Relaxed crystal structures

PtSe (P42/m), relaxed in r2SCAN:
{"group": "P4_2/m", "cell": {"a": 6.761, "c": 6.948}, "sites": [["Pt", "2e", 0, 0, 0.25], ["Pt", "2c", 0, 0.5, 0], ["Pt", "4j", 0.4707, 0.2573, 0], ["Se", "8k", 0.194, 0.3072, 0.2274]]}

NiPt3S4 (P42/m), relaxed in r2SCAN:
{"group": "P4_2/m", "cell": {"a": 6.366, "c": 6.537}, "sites": [["Pt", "2e", 0, 0, 0.25], ["Ni", "2c", 0, 0.5, 0], ["Pt", "4j", 0.4632, 0.2578, 0], ["S", "8k", 0.1834, 0.3176, 0.2235]]}

PdPt3Se4 (P42/m), relaxed in r2SCAN:
{"group": "P4_2/m", "cell": {"a": 6.756, "c": 6.949}, "sites": [["Pt", "2e", 0, 0, 0.25], ["Pd", "2c", 0, 0.5, 0], ["Pt", "4j", 0.4723, 0.2587, 0], ["Se", "8k", 0.1955, 0.3061, 0.2278]]}
